Relaxed structures: Ni3In with Zn on 2 of 6 In sites

The cell and atoms relaxed within their starting symmetry. The learned potential PET-MAD chose the sites of any additives.

The crystal (In4Ni18Zn2), relaxed in r2SCAN:
{"group": "C2/c", "cell": {"a": 9.812, "b": 9.004, "c": 6.644, "beta": 96.64}, "sites": [["In", "8f", 0.1638, 0.0822, 0.0838], ["Ni", "4e", 0, 0.1022, 0.75], ["Ni", "8f", 0.0775, 0.3394, 0.9112], ["Ni", "8f", 0.088, 0.1793, 0.4256], ["Ni", "8f", 0.1615, 0.4128, 0.582], ["Ni", "8f", 0.2499, 0.3294, 0.2577], ["Zn", "4e", 0, 0.4156, 0.25]]}
